Relaxed structures: amorphous Sn53In24Ge23 oxide

A learned potential made each cell by melting and quenching, and DFT then relaxed it at 0 K.

A cell of the glass, with its volume free (Ge8In8O64Sn18), relaxed in r2SCAN+rVV10:
98
Lattice="10.9391 0 0 0 10.9391 0 0 0 10.9391" pbc="T T T"
O 3.929 10.854 0.017
O 6.785 4.262 0.133
O 7.185 0.215 0.235
O 5.767 6.728 0.175
Ge 1.097 6.51 0.356
O 3.766 4.411 0.458
Sn 7.634 6.24 0.482
O 0.979 10.255 0.53
Ge 4.159 1.654 0.602
O 2.46 2.037 0.842
O 0.795 4.894 0.829
Sn 2.743 9.421 0.867
Sn 10.143 9.131 1.006
O 9.16 5.252 1.221
In 0.427 1.305 1.358
O 2.033 7.554 1.422
O 9.642 0.063 1.491
O 7.875 2.314 1.501
O 8.45 8.006 1.71
O 5.191 1.78 1.937
Sn 7.806 0.408 2.197
Sn 8.591 3.947 2.538
O 10.138 2.683 2.72
O 6.912 5.673 2.682
O 3.469 9.474 2.697
O 0.214 8.919 2.825
O 1.475 3.66 3.097
O 6.324 0.025 3.441
O 0.833 0.9 3.453
Sn 7.915 7.302 3.514
In 2.135 7.936 3.503
O 3.198 6.164 3.57
O 5.943 7.963 3.625
Sn 5.188 5.964 3.726
O 4.546 4.02 3.774
O 8.848 10.463 3.921
In 5.394 2.109 3.961
O 7.55 2.942 4.007
O 9.207 5.732 3.953
Ge 0.451 2.592 4.089
Sn 4.904 9.696 4.316
Sn 10.883 10.249 4.303
Sn 2.644 4.403 4.471
O 4.184 0.593 4.876
O 0.628 7.934 5.117
O 3.482 8.42 5.106
O 8.717 8.063 5.184
O 10.17 2.492 5.391
O 1.852 2.68 5.409
O 0.815 5.122 5.447
Ge 8.441 2.684 5.547
O 5.989 5.942 5.533
Sn 10.248 6.435 5.485
O 1.611 10.312 5.571
Sn 8.121 9.985 5.867
O 6.13 9.925 6.004
O 7.797 1.135 6.088
O 5.329 2.726 6.108
O 10.075 10.584 6.136
In 2.722 1.056 6.331
O 3.379 4.796 6.305
O 8.013 4.065 6.478
Sn 1.987 8.572 6.523
Sn 5.302 4.628 6.816
In 5.941 1.011 7.063
In 1.496 4.589 7.389
O 9.799 6.382 7.38
O 1.866 6.817 7.51
Ge 10.936 10.823 7.696
O 1.266 1.038 7.821
O 3.546 8.686 7.802
O 4.117 0.483 7.868
O 8.356 9.516 7.857
O 0.464 9.134 8.026
O 10.577 3.787 8.123
In 8.534 4.782 8.33
O 6.267 4.333 8.517
O 4.442 6.088 8.564
O 9.822 0.715 8.798
O 7.053 0.915 8.833
O 2.522 3.561 8.81
Ge 3.083 7.163 8.819
In 9.627 7.961 8.756
Ge 10.257 2.4 9.147
Sn 4.409 9.95 9.146
O 6.177 9.239 9.411
Ge 7.62 10.26 9.495
O 8.656 3.029 9.605
O 8.375 6.441 9.569
O 2.07 6.139 9.895
O 5.054 2.271 10.161
Sn 5.151 5.038 10.174
O 3.387 8.461 10.172
O 8.984 9.347 10.255
Sn 7.038 2.268 10.55
O 0.302 2.476 10.582
Sn 2.03 3.749 10.688
O 10.748 7.584 10.775

A cell of the glass, with its volume free (Ge8In8O64Sn18), relaxed in r2SCAN+rVV10:
98
Lattice="10.7171 0 0 0 10.7171 0 0 0 10.7171" pbc="T T T"
Sn 2.426 2.83 0.006
Sn 1.929 5.794 0.013
In 7.929 6.85 0.025
Sn 5.765 10.276 0.171
O 8.987 5.004 0.299
O 2.622 0.842 0.359
In 6.195 3.359 0.426
O 4.52 7.57 0.722
O 7.051 8.882 0.824
O 6.434 5.435 1.057
Ge 9.404 3.471 1.271
O 10.58 2.041 1.515
O 1.173 6.616 1.641
O 9.55 10.425 1.636
O 7.785 2.875 1.834
Ge 5.156 6.373 1.775
O 9.023 7.133 1.9
O 4.993 0.01 2.032
O 2.503 2.698 1.996
O 5.129 3.036 2.176
Sn 3.032 0.579 2.362
O 3.695 5.679 2.475
O 10.109 4.444 2.621
Ge 10.374 6.171 2.574
In 8.454 8.965 2.568
Ge 10.455 0.773 2.748
O 3.339 9.034 3.003
O 1.274 0.056 3.102
O 5.946 7.295 3.091
Sn 3.452 3.801 3.386
Sn 6.6 3.209 3.508
In 2.313 7.21 3.473
Sn 5.213 9.232 3.667
O 7.082 10.078 3.673
O 9.44 1.317 4.016
O 3.464 1.787 4.039
O 0.264 6.948 3.999
O 7.684 4.77 4.165
O 1.933 4.746 4.262
O 5.094 4.196 4.519
O 9.559 9.373 4.572
O 7.341 2.155 5.039
In 5.865 6.162 4.994
O 3.77 6.617 5.031
Sn 8.237 0.191 5.135
O 4.567 10.505 5.196
O 5.792 8.302 5.418
O 2.013 8.44 5.421
O 10.523 3.082 5.45
Sn 8.606 3.778 5.672
Sn 3.192 1.111 5.883
O 1.261 0.573 5.975
Sn 1.062 4.551 6.032
O 9.717 5.475 6.029
Sn 0.362 9.403 6.002
Ge 2.887 7.234 6.399
O 2.755 3.059 6.493
O 7.008 5.315 6.601
O 7.011 10.679 6.804
O 7.795 7.939 6.917
Sn 5.236 9.6 6.886
O 9.571 10.578 6.892
O 5.314 2.278 7.074
O 1.884 6.023 7.107
Ge 8.979 6.677 7.078
In 10.677 1.803 7.215
O 10.377 7.791 7.215
O 8.662 2.736 7.412
O 4.099 7.954 7.495
O 3.683 0.105 7.603
Ge 4.06 3.307 7.72
O 4.561 5 7.827
O 0.497 3.821 7.9
O 1.46 9.32 7.881
Ge 6.322 5.225 8.23
Sn 8.144 9.448 8.199
In 6.989 1.801 8.321
O 8.562 5.72 8.54
O 6.117 9.296 8.799
O 0.869 1.312 9.068
O 3.434 2.402 9.08
Sn 0.438 8.119 9.15
O 6.654 3.791 9.179
Sn 2.351 10.612 9.239
O 8.311 0.35 9.31
Sn 9.956 4.405 9.314
O 6.176 6.649 9.272
Sn 4.456 7.752 9.486
O 0.247 6.225 9.645
O 2.496 7.338 9.61
O 9.097 8.303 9.579
O 3.992 9.655 10.046
O 5.993 1.411 10.244
O 9.252 2.701 10.24
O 0.791 9.677 10.364
In 10.052 0.64 10.465
O 0.842 4.026 10.7
O 3.498 4.595 10.666

A cell of the glass, with its volume free (Ge8In8O64Sn18), relaxed in r2SCAN+rVV10:
98
Lattice="10.7035 0 0 0 10.7035 0 0 0 10.7035" pbc="T T T"
O 10.583 0.297 0.099
O 6.403 7.397 0.095
O 7.958 9.497 0.092
O 10.112 3.198 0.392
Sn 5.735 5.506 0.424
O 4.856 3.709 0.598
Ge 0.282 4.751 0.72
O 2.44 0.084 0.97
Sn 1.1 1.775 1.223
Ge 2.018 9.099 1.153
O 7.769 1.484 1.296
Sn 9.1 0.001 1.428
O 8.418 7.338 1.627
O 5.766 10.297 1.623
O 1.566 3.751 1.734
O 3.523 8.453 1.758
Sn 6.738 8.55 1.762
O 4.169 5.73 1.941
O 6.777 4.983 2.14
O 0.556 8.894 2.103
O 10.506 5.316 2.355
O 10.185 1.306 2.484
O 5.091 2.159 2.933
Sn 5.1 4.157 2.919
Ge 3.662 7.126 2.912
O 8.174 9.631 2.856
O 1.861 6.767 3.014
Ge 5.748 0.543 3.059
O 1.883 1.292 3.09
In 8.655 5.868 3.105
O 5.636 7.574 3.089
Sn 1.43 4.719 3.55
Ge 0.637 8.231 3.806
O 3.335 3.949 3.93
O 8.676 3.983 4.035
O 4.333 10.635 4.045
In 3.375 1.884 4.316
O 10.462 9.848 4.322
Sn 0.307 1.161 4.351
O 10.014 7.218 4.38
O 6.838 0.58 4.463
O 3.949 6.676 4.624
O 0.727 3.133 4.759
O 2.047 8.647 4.829
O 5.869 4.545 4.853
Sn 8.42 9.921 4.88
O 7.7 6.334 5.09
Sn 5.851 7.013 5.138
Ge 7.584 4.218 5.335
O 6.406 8.918 5.29
O 1.396 5.587 5.363
O 9.319 1.028 5.463
O 1.866 0.67 5.761
Sn 5.241 10.44 5.839
O 4.383 1.738 6.192
O 7.364 2.632 6.311
Ge 2.061 9.623 6.304
In 3.094 5.925 6.504
In 9.293 7.125 6.54
In 0.355 4.33 6.641
O 8.745 9.051 6.567
O 8.749 4.74 6.697
O 3.768 9.483 6.836
O 5.034 6.677 6.946
O 6.408 0.416 7.311
Sn 9.018 1.81 7.263
O 0.705 9.093 7.26
O 0.201 2.421 7.411
In 2.322 2.032 7.472
O 2.481 4.153 7.616
O 0.115 6.164 7.624
Sn 5.779 2.37 7.656
O 6.145 4.309 7.949
O 2.703 7.263 8.125
O 6.574 8.499 8.322
Ge 7.801 4.762 8.365
O 1.927 0.284 8.549
O 9.021 0.286 8.545
O 8.125 6.482 8.461
Sn 4.687 7.822 8.628
O 8.742 3.235 8.725
O 4.117 2.246 8.757
Sn 0.159 10.086 8.967
Sn 6.865 10.28 9.141
Sn 0.975 6.936 9.243
O 9.993 8.301 9.315
O 6.763 1.637 9.467
O 4.824 9.785 9.625
O 4.473 6.023 9.66
In 3.301 4.071 9.858
In 3.487 0.603 9.975
O 1.677 8.626 10.193
O 2.172 2.321 10.331
O 7.481 4.703 10.275
Sn 8.509 7.321 10.276
O 1.676 5.344 10.354
O 10.078 6.022 10.454
Sn 8.122 2.803 10.63

A cell of the glass, with its volume free (Ge8In8O64Sn18), relaxed in r2SCAN+rVV10:
98
Lattice="10.7163 0 0 0 10.7163 0 0 0 10.7163" pbc="T T T"
In 5.086 5.791 0.09
O 7.208 5.757 0.138
Sn 0.866 4.564 0.216
O 0.858 8.968 0.302
Sn 7.669 10.648 0.409
O 3.602 1.499 0.548
O 4.916 3.653 0.48
Sn 2.478 10.498 0.7
O 6.883 1.812 0.788
O 9.002 7.232 0.863
Ge 3.231 3.266 1.18
O 9.487 0.129 1.271
O 1.184 2.837 1.332
Sn 8.658 5.234 1.494
Sn 0.165 7.43 1.516
O 2.777 5.016 1.563
O 4.784 6.862 1.813
O 10.695 5.426 1.926
Sn 10.608 1.523 2.039
O 9.074 2.989 1.976
O 7.271 9.309 1.967
O 3.944 10.062 2.057
Ge 7.35 2.674 2.288
O 6.905 4.375 2.349
O 1.39 0.086 2.413
O 1.991 7.693 2.355
In 5.395 8.672 2.547
O 3.562 2.775 2.93
Sn 3.341 6.279 3.07
O 10.331 8.472 3.112
O 8.413 6.326 3.259
In 4.218 0.865 3.443
O 6.567 1.536 3.351
Sn 8.421 8.428 3.736
Sn 1.746 9.087 3.876
O 10.598 2.054 4.003
O 4.889 5.141 4.028
O 3.705 8.099 4.12
O 6.482 7.668 4.207
Sn 6.892 5.487 4.263
O 2.326 5.144 4.427
O 5.6 10.18 4.42
O 8.435 10.321 4.413
O 7.994 3.58 4.577
O 2.714 0.07 4.787
Ge 7.01 0.514 4.786
Sn 3.697 3.681 4.864
Ge 9.619 3.246 5.069
O 10.503 4.717 5.131
O 4.742 1.954 5.234
O 1.339 7.395 5.244
O 0.373 9.913 5.163
Sn 0.893 1.078 5.544
O 8.942 7.826 5.711
In 5.1 8.527 5.725
O 2.274 2.564 5.804
Ge 1.111 5.682 5.781
O 6.858 5.761 6.212
O 7.099 1.275 6.315
O 9.99 2.077 6.398
In 0.236 8.434 6.638
Sn 3.634 1.066 6.684
O 4.587 4.197 6.654
O 2.135 5.03 7.057
O 4.469 10.103 7.099
O 10.688 6.338 7.198
O 4.122 7.589 7.265
Ge 8.23 8.191 7.276
O 6.637 8.777 7.277
O 1.649 0.683 7.391
Sn 6.468 4.255 7.449
O 8.48 3.926 7.527
O 9.448 9.493 7.692
In 8.383 1.72 7.828
Sn 3.776 5.755 7.79
Sn 9.747 5.135 8.45
O 3.859 1.897 8.515
O 1.072 8.712 8.537
O 8.426 6.893 8.593
O 6.575 2.639 8.657
O 5.454 5.316 8.795
In 5.067 9.103 8.822
In 1.774 2.234 8.879
O 0.403 3.749 8.862
O 9.028 0.855 9.529
O 3.275 6.578 9.592
Sn 10.349 10.002 9.569
Ge 2.018 7.858 9.786
O 5.956 0.042 9.944
Sn 5.27 1.977 10.031
O 8.475 9.115 10.046
O 3.282 9.149 10.125
O 1.086 0.655 10.154
O 2.564 3.739 10.179
O 6.044 7.888 10.195
Ge 7.753 7.413 10.276
O 9.548 4.708 10.428
O 0.853 6.57 10.39

A cell of the glass, with its volume free (Ge8In8O64Sn18), relaxed in r2SCAN+rVV10:
98
Lattice="10.6607 0 0 0 10.6607 0 0 0 10.6607" pbc="T T T"
O 3.493 6.208 0.026
In 7.17 0.827 0.443
O 1.774 4.344 0.428
Ge 7.373 4.294 0.379
O 5.738 4.99 0.518
O 2.457 8.546 0.493
Sn 3.741 4.198 0.557
O 8.69 5.459 0.615
O 9.272 0.432 0.753
O 10.393 2.869 0.751
In 10.651 5.008 1.28
O 6.698 7.693 1.288
Ge 0.15 1.195 1.476
Ge 9.963 8.747 1.698
O 4.457 2.661 1.936
O 3.617 10.528 1.899
O 7.105 3.432 1.99
O 0.645 9.872 2.024
O 10.565 7.141 2.212
O 6.707 0.25 2.377
O 1.586 1.885 2.387
Sn 2.527 8.935 2.492
O 4.083 4.958 2.576
Sn 6.756 8.892 2.774
O 8.734 9.079 2.846
Ge 5.572 3.918 2.867
O 9.893 1.434 3.041
Sn 3.424 1.386 3.215
O 0.593 4.739 3.277
O 4.684 8.476 3.336
In 7.849 1.766 3.395
O 2.296 7.198 3.428
O 6.258 5.346 3.829
Sn 0.348 2.84 4.038
O 5.893 2.653 4.092
O 8.896 3.465 4.135
In 4.241 6.348 4.109
Sn 0.466 6.633 4.128
O 2.294 10.162 4.063
O 2.469 2.493 4.61
O 4.722 0.516 4.681
O 9.183 6.279 4.76
O 6.871 8.619 4.8
O 10.565 8.574 5.023
Sn 7.745 4.747 5.129
Ge 0.994 9.964 5.227
Sn 4.943 9.289 5.314
O 7.631 1.047 5.378
O 0.068 0.781 5.467
O 3.875 7.694 5.745
O 0.639 3.646 5.866
O 3.704 5.039 5.86
Sn 5.872 1.814 5.963
O 1.176 6.311 5.996
Sn 8.534 7.682 6.024
O 6.302 3.851 6.301
Sn 2.577 3.387 6.427
O 7.06 6.318 6.354
O 2.122 9.956 6.576
In 9.094 0.419 6.664
O 8.869 4.073 6.767
O 4.084 2.134 6.887
O 5.553 10.111 7.026
Sn 2.965 6.515 7.143
Sn 10.656 5.048 7.216
O 8.276 9.242 7.164
O 9.629 6.752 7.606
Sn 5.98 5.213 7.753
O 6.617 1.858 7.92
O 1.494 2.022 7.876
O 1.993 4.744 7.931
Ge 1.681 0.23 7.994
O 4.731 6.651 8.183
O 0.15 9.99 8.32
Sn 8.349 3.06 8.448
O 9.423 1.374 8.473
O 2.166 7.706 8.517
Sn 6.595 9.22 8.471
O 3.268 0.237 8.724
Sn 4.644 2.039 8.83
O 4.788 4.019 8.914
O 10.242 3.982 8.938
O 7.487 4.82 9.07
O 7.15 7.389 9.064
O 7.895 10.265 9.544
In 9.089 6.878 9.648
Ge 9.774 10.525 9.738
Sn 1.093 2.875 9.803
O 5.139 8.965 9.814
O 3.12 2.515 10.135
Ge 2.049 7.103 10.143
O 5.315 0.962 10.318
O 7.725 2.693 10.342
O 0.451 6.411 10.301
O 0.822 0.788 10.37
In 5.461 7.025 10.451
O 9.798 8.743 10.564
In 3.724 10.239 10.555
